Relaxed crystal structures

NdGaTe2 (Pmc21), relaxed in r2SCAN+rVV10:
{"group": "Pmc2_1", "cell": {"a": 4.312, "b": 12.377, "c": 8.973}, "sites": [["Nd", "2a", 0, 0.9595, 0.33], ["Nd", "2b", 0.5, 0.5973, 0.6655], ["Ga", "2a", 0, 0.6773, 1.024], ["Ga", "2b", 0.5, 0.7269, 0.1305], ["Te", "2b", 0.5, 0.943, 0.0623], ["Te", "2b", 0.5, 0.7807, 0.4128], ["Te", "2a", 0, 0.7752, 0.7568], ["Te", "2a", 0, 0.4773, 0.9029]]}

CaGa2Te4 (Cccm), relaxed in r2SCAN+rVV10:
{"group": "Cccm", "cell": {"a": 6.717, "b": 11.368, "c": 11.401}, "sites": [["Ca", "4a", 0, 0, 0.25], ["Ga", "8l", 0.0018, 0.2611, 0], ["Te", "8k", 0.25, 0.25, 0.1786], ["Te", "8l", 0.2323, 0.9277, 0]]}

CaGa2Te4 (I422), relaxed in r2SCAN+rVV10:
{"group": "I422", "cell": {"a": 8.061, "c": 6.657}, "sites": [["Ca", "2a", 0, 0, 0], ["Ga", "4c", 0, 0.5, 0], ["Te", "8j", 0.179, 0.679, 0.25]]}
